Relaxed surfaces of Zn2Ni3O8 (P4332)

Miller indices refer to the conventional cell with roughly a = 8.0 Å. A slab's termination, or an adsorbate's site, needn't be the most stable one. Unless it was free, the lattice is the bulk crystal's, which may come from another functional.

A (100) slab (24 Ni, 64 O and 16 Zn atoms), relaxed in r2SCAN+U with the first 43 atoms held:
104
Lattice="8.0366 0 0 0 8.0366 0 0 0 29.9604" pbc="T T F"
O 3.261 6.963 11.239
O 5.092 0.843 11.325
Zn 4.099 3.937 12.001
Zn 0.081 0.081 12.163
O 1.073 3.175 12.839
O 7.279 5.092 12.925
Ni 1.064 5.023 13.027
O 1.252 6.87 13.017
O 4.96 7.095 13.024
Ni 5.023 0.945 13.146
O 2.951 5.086 13.149
Ni 3.074 6.972 13.086
O 3.175 0.757 13.155
O 4.954 2.766 13.248
O 6.87 0.936 13.334
Zn 1.928 1.928 14.01
Zn 6.108 5.947 14.172
O 1.166 4.954 14.848
O 3.083 6.785 14.934
O 5.086 1.067 15.033
O 4.861 4.776 15.027
Ni 3.014 4.963 15.036
Ni 4.963 2.954 15.096
Ni 6.972 1.005 15.155
O 6.785 2.852 15.164
O 3.076 3.076 15.158
O 0.757 1.073 15.257
O 6.963 7.194 15.343
Zn 7.956 4.099 16.019
Zn 3.937 7.956 16.181
O 4.776 2.945 16.943
O 2.945 4.861 16.857
O 7.095 0.942 17.042
O 2.766 1.166 17.036
Ni 2.954 3.014 17.045
Ni 0.945 1.064 17.105
O 1.067 2.951 17.167
Ni 7.032 7.092 17.164
O 0.843 7.279 17.174
O 7.101 5.27 17.266
O 5.185 7.101 17.352
Zn 2.09 6.108 18.028
Zn 5.947 2.09 18.19
O 5.22 1.24 6.817
O 7.045 2.797 6.809
Ni 7.054 1.009 7.118
Ni 5.279 3.117 7.136
O 5.711 4.843 7.095
O 0.818 1.068 7.199
O 3.542 3.768 7.315
O 6.922 7.256 7.273
Zn 7.747 4.048 7.992
Ni 4.369 5.259 8.149
Zn 4.273 0.359 8.159
O 7.112 0.972 8.947
O 2.798 1.262 8.861
Ni 0.992 1.114 8.978
O 4.888 2.82 8.98
O 0.85 7.327 9.023
O 1.133 3.049 9.084
Ni 3.047 3.121 9.062
O 5.118 6.933 9.147
Ni 7.054 7.108 9.056
O 7.228 5.313 9.245
O 3.113 4.948 9.332
Zn 1.967 6.253 10.071
Zn 6.058 2.063 10.292
O 0.866 1.277 10.872
O 2.872 2.924 10.898
Ni 1.043 3.082 11.008
O 7.251 3.311 10.979
O 6.958 6.993 10.988
Ni 7.124 5.115 11.087
O 5.295 5.167 11.12
Ni 5.071 7.001 11.105
O 0.963 4.983 11.167
O 2.857 3.1 18.882
O 1.004 1.272 18.954
Ni 0.996 3.09 19.036
O 7.174 3.249 19.062
O 0.901 4.938 19.111
Ni 7.081 5.083 19.103
O 5.267 5.18 19.075
O 6.963 6.966 19.065
Ni 5.059 7.005 19.171
O 3.244 7.054 19.236
O 5.123 0.808 19.396
Zn 4.28 3.979 20.07
Zn 0.004 0.342 20.195
O 1.032 3.151 20.897
O 2.882 5.031 20.917
O 1.144 6.879 20.879
Ni 1.072 5.022 21.007
O 7.244 5.041 21.01
Ni 2.945 6.839 21.105
O 4.871 6.942 21.088
Ni 4.914 0.788 21.2
Zn 2.645 2.324 21.245
O 4.582 2.582 21.339
O 6.751 0.545 21.587
O 3.159 0.55 21.595
Zn 6.771 6.685 21.712
O 1.313 5.558 22.878
O 2.452 6.17 22.957

A (100) slab (24 Ni, 64 O and 16 Zn atoms), relaxed in r2SCAN+U:
104
Lattice="8.0366 0 0 0 8.0366 0 0 0 29.8914" pbc="T T F"
O 3.057 4.814 7.687
O 7.189 0.87 7.842
O 2.722 1.213 7.76
O 4.74 3.014 7.794
Zn 5.012 4.98 7.843
O 0.862 7.268 7.904
Ni 0.996 1.066 8.032
O 1.065 2.92 7.997
Ni 2.946 3.009 7.954
O 7.022 5.27 8.07
O 5.232 7.083 8.146
Ni 7.075 7.118 8.086
Zn 2.099 6.068 8.699
Zn 5.946 1.976 8.79
O 2.804 3.009 9.739
O 0.879 1.252 9.815
O 7.141 3.229 9.82
Ni 0.944 3.071 9.858
Ni 7.066 5.042 9.911
O 6.96 6.942 9.891
O 0.908 4.949 9.959
O 5.219 5.154 9.959
Ni 5.053 7.042 9.978
O 3.232 6.953 10.063
O 5.098 0.834 10.155
Zn 4.063 3.903 10.872
Zn 0.039 0.068 11.065
O 1.024 3.18 11.694
O 7.256 5.097 11.769
Ni 1.037 5.021 11.861
O 1.233 6.867 11.852
Ni 3.049 6.974 11.911
O 4.93 7.096 11.862
O 3.145 0.762 11.975
Ni 4.996 0.945 11.983
O 2.925 5.084 11.986
O 4.945 2.764 12.102
O 6.836 0.94 12.192
Zn 1.897 1.928 12.854
Zn 6.08 5.945 13.023
O 1.138 4.964 13.686
O 3.06 6.787 13.769
O 5.049 1.066 13.88
Ni 4.932 2.952 13.945
O 4.831 4.774 13.868
Ni 2.983 4.967 13.873
Ni 6.937 1.004 14.011
O 6.752 2.851 14.026
O 3.045 3.077 13.997
O 0.722 1.072 14.101
O 6.929 7.192 14.195
Zn 7.929 4.109 14.861
Zn 3.911 7.946 15.031
O 2.911 4.863 15.696
O 4.74 2.947 15.791
O 7.063 0.941 15.895
Ni 0.914 1.067 15.946
O 2.734 1.167 15.866
Ni 2.918 3.014 15.881
O 1.031 2.953 16.011
Ni 7.002 7.088 16.018
O 0.812 7.281 16.024
O 7.079 5.268 16.122
O 5.156 7.091 16.206
Zn 2.062 6.11 16.868
Zn 5.915 2.09 17.038
O 2.818 3.078 17.699
O 0.926 1.255 17.79
Ni 0.977 3.073 17.908
O 7.164 3.256 17.917
O 6.943 6.971 17.906
O 0.912 4.959 18.029
Ni 7.067 5.081 17.98
O 5.251 5.188 18.04
Ni 5.056 7.034 18.03
O 3.238 6.958 18.123
O 5.042 0.838 18.197
Zn 4.058 3.95 18.826
Zn 0.045 0.115 19.02
O 1.08 3.184 19.736
O 7.25 5.102 19.829
Ni 1.035 5.013 19.913
O 1.201 6.901 19.933
O 4.926 7.106 19.933
Ni 4.962 0.947 20.034
O 2.942 5.112 20.001
Ni 3.048 7.013 19.981
O 3.123 0.789 20.071
O 4.898 2.767 20.077
O 6.823 1.01 20.153
Zn 1.928 2.042 21.101
Zn 6.117 5.987 21.192
O 1.214 4.972 21.746
Ni 3.057 4.936 21.805
O 3.004 6.785 21.821
Ni 6.964 1.009 21.938
O 5.084 1.098 21.895
Ni 5.014 2.952 21.859
O 3.171 3.148 22.049
O 4.88 4.787 21.988
Zn 0.994 7.075 22.048
O 0.722 1.004 22.097
O 6.74 2.805 22.131
O 7.076 7.241 22.205

A (210) slab (36 Ni, 96 O and 24 Zn atoms), relaxed in r2SCAN+U with the first 56 atoms held:
156
Lattice="8.0366 0 0 0 17.9704 0 0 0 24.5452" pbc="T T F"
O 7.101 4.908 10.32
Zn 4.099 1.833 10.367
O 3.083 7.671 10.631
Zn 0.081 10.746 10.584
O 6.785 16.489 10.811
O 0.942 3.061 10.897
O 5.092 11.836 10.891
Ni 4.963 16.596 10.871
Ni 7.092 3.172 10.978
O 3.076 16.595 11.009
O 5.27 3.156 11.1
O 0.936 12.385 11.074
O 6.963 7.489 11.18
Zn 2.09 4.601 11.41
Zn 5.947 13.442 11.483
O 3.175 10.161 11.633
O 4.776 14.939 11.689
Ni 1.064 1.401 11.797
O 7.279 1.523 11.813
Ni 5.023 10.253 11.797
O 1.067 14.741 11.795
Ni 2.954 14.879 11.797
O 2.951 1.32 11.907
Ni 7.032 5.814 11.904
O 6.87 10.081 11.872
O 5.185 5.65 11.996
O 0.843 5.889 12.075
Zn 3.937 7.08 12.236
Zn 7.956 16.282 12.309
O 4.861 17.472 12.47
O 1.166 17.712 12.55
O 6.969 4.071 12.638
Ni 3.014 17.548 12.642
O 3.261 3.868 12.733
Ni 5.083 3.99 12.749
Ni 6.972 8.482 12.749
O 5.086 8.62 12.75
Ni 1.005 13.109 12.749
O 2.852 13.281 12.673
O 0.757 8.422 12.856
O 7.194 13.201 12.912
Zn 6.108 0.79 13.135
Zn 1.928 9.92 13.063
O 1.252 2.236 13.445
O 2.945 15.873 13.365
O 7.095 6.767 13.536
O 4.954 10.976 13.472
Ni 3.074 2.22 13.567
O 4.96 2.33 13.648
Ni 0.945 6.766 13.674
O 2.766 6.873 13.734
O 1.073 11.525 13.654
O 7.101 15.69 13.914
Zn 4.099 12.615 13.961
O 3.083 0.483 14.225
Zn 0.081 3.558 14.178
O 5.501 0.882 7.25
O 6.671 5.733 7.285
O 0.786 10.049 7.287
O 3.539 15.899 7.257
Zn 7.444 0.718 7.435
O 3.09 5.775 7.438
Ni 4.992 5.688 7.497
Ni 6.995 10.131 7.541
O 5.27 10.303 7.534
O 1.066 1.384 7.577
O 6.874 14.608 7.63
O 4.631 3.961 7.679
O 3.252 17.07 7.94
O 7.255 8.392 8.079
O 6.855 17.029 8.098
Zn 5.651 2.52 8.175
O 1.129 3.94 8.242
Zn 1.734 11.43 8.16
Ni 5.079 17.331 8.214
Ni 2.904 4.113 8.26
Ni 1.017 8.508 8.297
O 2.876 8.474 8.31
O 5.147 12.827 8.294
Ni 6.983 13.012 8.375
O 0.823 13.056 8.441
Zn 7.954 5.387 8.626
Zn 3.951 14.333 8.565
O 1.16 6.837 8.945
O 4.817 6.768 8.867
O 2.891 2.456 9.006
Ni 2.99 6.762 9.034
O 6.952 11.259 9.012
Ni 1.042 2.313 9.12
Ni 5.059 11.178 9.118
Ni 6.999 15.595 9.142
O 3.249 11.048 9.157
O 0.792 15.557 9.19
O 5.118 15.76 9.234
O 7.201 2.442 9.279
Zn 1.882 17.11 9.434
Zn 6.107 7.966 9.559
O 4.945 0.196 9.834
O 3.051 5.064 9.784
O 1.26 9.457 9.835
Ni 3.089 9.386 9.961
O 7.126 13.936 10.002
O 1.082 0.735 10.07
O 4.965 9.512 10.052
Ni 0.972 13.943 10.067
O 2.784 14.074 10.099
O 6.803 9.287 14.446
O 5.101 4.656 14.475
O 3.108 9.426 14.543
Ni 4.99 9.419 14.478
O 0.947 13.849 14.493
Ni 7.107 13.975 14.584
O 0.927 5.195 14.711
O 5.279 13.905 14.71
O 7.069 0.327 14.761
Zn 2.089 15.396 14.986
Zn 5.901 6.251 15.111
O 3.183 2.949 15.267
O 1.1 7.602 15.311
Ni 5.061 3.078 15.425
Ni 2.981 7.766 15.403
O 4.81 7.804 15.355
Ni 1.04 12.184 15.427
O 7.268 12.314 15.388
O 6.91 2.935 15.539
O 2.934 12.103 15.533
Ni 7.009 16.599 15.511
O 5.178 16.524 15.6
O 0.798 16.594 15.678
Zn 3.936 0.004 15.919
Zn 7.97 9.029 15.98
O 4.841 10.306 16.104
Ni 2.965 10.35 16.17
Ni 5.035 14.853 16.249
O 6.894 14.888 16.235
Ni 6.922 1.278 16.285
O 5.147 1.451 16.303
Ni 1.06 6.031 16.331
O 1.129 10.535 16.251
Zn 1.632 2.871 16.37
O 2.837 6.332 16.447
Zn 5.752 11.932 16.385
O 3.237 14.969 16.466
O 7.27 6.291 16.605
O 0.612 1.43 16.866
O 2.856 8.754 16.915
O 5.085 4.007 16.968
O 1.252 13.058 17.012
Ni 2.976 13.231 17.005
Ni 0.973 17.674 17.049
Zn 3.425 4.673 17.11
O 7.108 17.587 17.107
O 1.482 4.509 17.295
O 7.557 7.462 17.288
O 4.805 13.312 17.258
O 2.653 17.628 17.26

A (110) slab (24 Ni, 64 O and 16 Zn atoms), relaxed in r2SCAN+U with the first 48 atoms held:
104
Lattice="8.0366 0 0 0 11.3655 0 0 0 24.3284" pbc="T T F"
O 6.969 0 10.032
O 7.095 2.841 10.032
O 6.785 5.52 10.055
Ni 4.963 5.64 10.078
Ni 1.064 8.566 10.078
O 7.279 8.687 10.055
Ni 0.945 2.884 10.163
O 2.766 3.004 10.186
O 3.076 5.683 10.209
O 2.951 8.524 10.209
O 3.261 11.202 10.186
Ni 5.083 11.323 10.163
O 4.861 6.977 11.318
O 1.166 7.23 11.318
O 4.776 4.328 11.378
O 1.252 9.879 11.378
O 1.067 4.173 11.541
Ni 2.954 4.304 11.499
Zn 7.956 5.797 11.541
Ni 3.014 7.103 11.457
Zn 6.108 8.41 11.541
Ni 3.074 9.902 11.499
O 4.96 10.033 11.541
O 5.092 1.131 11.602
O 0.936 1.71 11.602
Zn 0.081 0 11.656
Zn 5.947 2.841 11.656
O 2.945 5.743 12.673
O 3.083 8.464 12.673
O 2.852 3.065 12.836
O 3.175 11.142 12.836
Ni 1.005 2.926 12.962
Ni 5.023 11.281 12.962
O 7.194 3.065 13.088
O 6.87 11.142 13.088
O 7.101 5.743 13.251
O 6.963 8.464 13.251
Zn 1.928 0 14.268
O 4.954 1.131 14.322
O 1.073 1.71 14.322
Zn 4.099 2.841 14.268
O 0.942 4.173 14.383
Ni 7.092 4.304 14.425
Zn 2.09 5.797 14.383
Zn 3.937 8.41 14.383
Ni 6.972 9.902 14.425
O 5.086 10.033 14.383
Ni 7.032 7.103 14.467
O 3.358 3.716 6.953
O 2.67 10.491 6.953
O 3.239 5.089 7.191
O 2.788 9.118 7.191
O 6.758 5.265 7.273
O 7.306 8.942 7.273
Ni 5.043 5.438 7.387
Ni 0.984 8.769 7.387
O 7.15 0.081 7.585
O 6.914 2.76 7.585
Zn 2.12 0.105 8.625
Zn 3.907 2.737 8.625
Zn 1.89 5.644 8.596
O 4.805 6.79 8.578
O 1.223 7.417 8.578
Zn 4.137 8.562 8.596
Ni 6.993 4.165 8.722
Ni 7.071 10.042 8.722
Ni 7.032 1.421 8.762
O 0.772 4.142 8.815
O 5.124 4.302 8.801
O 0.903 9.905 8.801
O 5.255 10.065 8.815
O 5.154 1.309 8.918
O 0.873 1.533 8.918
O 5.275 4.259 14.672
O 5.199 7.029 14.725
O 0.828 7.178 14.725
O 0.752 9.948 14.672
O 7.304 2.978 15.698
O 6.955 5.654 15.732
O 7.109 8.553 15.732
O 6.76 11.229 15.698
Ni 1.063 2.905 15.779
Ni 4.964 11.302 15.779
O 2.953 2.933 15.954
Ni 5.073 5.693 15.993
O 3.235 5.795 15.988
O 2.792 8.412 15.988
Ni 0.955 8.514 15.993
O 3.075 11.274 15.954
Zn 5.738 2.85 16.648
Zn 0.29 11.357 16.648
Ni 3.014 1.421 16.962
Zn 0.378 5.826 16.989
Zn 5.65 8.381 16.989
O 4.817 1.264 17.052
O 1.211 1.577 17.052
O 1.224 4.185 17.141
Ni 3.03 4.351 17.093
Ni 2.997 9.856 17.093
O 4.803 10.022 17.141
O 4.807 4.354 17.284
O 1.221 9.853 17.284
O 5.233 6.712 17.47
O 0.794 7.495 17.47

A (111) slab (36 Ni, 96 O and 24 Zn atoms), relaxed in r2SCAN+U with the first 72 atoms held:
156
Lattice="11.3655 0 0 5.6827 9.8428 0 0 0 28.5361" pbc="T T F"
O 1.355 0.712 11.364
O 10.071 0.817 11.364
O 11.529 3.117 11.443
O 8.301 8.143 11.443
O 5.622 8.313 11.364
O 14.267 8.426 11.443
O 5.683 3.281 11.531
O 7.015 0.769 11.603
O 2.841 3.383 11.603
O 12.852 5.446 11.63
O 7.192 5.69 11.603
O 9.656 5.833 11.63
O 11.589 8.407 11.63
O 4.551 0.842 11.729
O 8.361 3.521 11.729
O 4.136 5.48 11.729
Zn 11.365 6.562 12.079
Zn 2.841 1.508 12.266
Zn 8.639 1.707 12.266
Zn 5.568 6.628 12.266
Ni 5.767 0 12.8
Ni 2.799 4.848 12.8
Ni 8.482 4.995 12.8
Zn 11.251 3.215 13.333
Zn 14.321 8.136 13.333
Zn 8.524 8.334 13.333
Zn 5.683 3.281 13.52
O 9.819 4.362 13.87
O 14.044 6.322 13.87
O 10.234 9.001 13.87
O 5.906 1.436 13.969
O 3.973 4.01 13.969
O 12.875 4.152 13.996
O 7.169 4.397 13.969
O 8.524 6.459 13.996
O 12.698 9.074 13.996
O 11.365 6.562 14.068
O 8.585 1.417 14.156
O 11.305 1.53 14.235
O 2.618 1.7 14.156
O 5.846 6.726 14.156
O 15.754 9.026 14.235
O 7.038 9.13 14.235
Ni 7.146 0.747 15.12
Ni 2.757 3.281 15.12
Ni 12.744 5.717 15.05
Ni 7.146 5.815 15.12
Ni 9.945 5.79 15.05
Ni 11.408 8.178 15.05
Ni 1.378 0.845 15.189
Ni 9.945 0.771 15.189
Ni 5.725 8.227 15.189
O 11.305 5.032 16.004
O 12.721 7.274 16.004
O 10.071 7.379 16.004
O 13.983 4.862 16.083
O 8.585 5.145 16.083
O 11.529 9.679 16.083
O 0 0 16.171
O 8.524 0.102 16.243
O 1.509 2.41 16.243
O 7.015 7.331 16.243
O 7.169 2.165 16.27
O 3.973 2.552 16.27
O 5.906 5.126 16.27
O 2.678 0.24 16.369
O 9.819 2.2 16.369
O 4.551 7.403 16.369
Zn 5.683 3.281 16.719
Zn 11.251 3.347 16.906
Zn 14.207 8.07 16.906
Zn 8.639 8.268 16.906
O 11.457 1.905 6.985
O 7.287 8.811 6.985
O 15.352 8.97 6.985
Zn 0 0 7.32
Ni 11.504 3.136 8.147
Ni 8.33 8.155 8.147
Ni 14.263 8.394 8.147
O 11.763 4.727 9.123
O 9.578 7.135 9.123
O 12.756 7.823 9.123
Zn 3.019 1.467 9.161
Zn 8.585 1.881 9.161
Zn 5.443 6.494 9.161
Zn 11.365 6.562 9.153
O 10.276 2.516 9.297
O 15.414 7.641 9.297
O 8.406 9.528 9.297
O 0 0 9.402
O 12.767 2.478 9.384
O 7.128 7.39 9.384
O 14.201 9.817 9.384
O 5.873 0.21 9.498
O 2.928 4.652 9.498
O 8.247 4.982 9.498
O 4.453 2.498 9.552
O 6.975 2.607 9.552
O 5.62 4.737 9.552
Ni 11.43 1.614 10.422
Ni 12.871 4.051 10.447
Ni 8.438 6.513 10.447
Ni 7.048 8.98 10.422
Ni 12.787 9.122 10.447
Ni 15.618 9.092 10.422
Ni 5.735 1.66 10.554
Ni 4.253 4.046 10.554
Ni 7.06 4.136 10.554
Ni 8.499 1.574 17.434
Ni 2.797 1.695 17.434
Ni 5.753 6.573 17.434
Zn 8.718 4.849 17.942
Zn 14.172 5.125 17.942
Zn 11.206 9.711 17.942
Zn 0 0 18.191
O 4.133 1.064 18.512
O 8.377 3.047 18.512
O 4.538 5.731 18.512
O 9.648 0.733 18.616
O 7.174 0.877 18.592
O 1.493 1.121 18.616
O 2.855 3.191 18.592
O 7.018 5.775 18.592
O 5.907 7.989 18.616
O 5.683 3.281 18.675
O 11.512 3.411 18.826
O 8.564 8.01 18.826
O 14.021 8.264 18.826
O 10.049 5.701 18.964
O 12.77 5.852 18.964
O 11.278 8.133 18.964
Ni 8.325 0.032 19.707
Ni 7.056 2.435 19.673
Ni 4.264 2.515 19.673
Ni 1.548 2.617 19.707
Ni 5.729 4.893 19.673
Ni 7.175 7.194 19.707
Ni 11.423 4.913 19.912
Ni 9.909 7.337 19.912
Ni 12.765 7.436 19.912
O 5.617 1.782 20.649
O 7.014 3.974 20.649
O 4.417 4.087 20.649
O 8.237 1.54 20.696
O 2.898 1.939 20.696
O 5.913 6.363 20.696
O 12.772 4.006 20.836
O 8.449 6.622 20.836
O 12.875 9.057 20.836
O 11.365 6.562 20.872
Zn 8.684 4.736 20.978
Zn 14.288 5.153 20.978
Zn 11.125 9.797 20.978
O 10.351 4.066 21.077
O 14.034 6.931 21.077
O 9.711 8.689 21.077
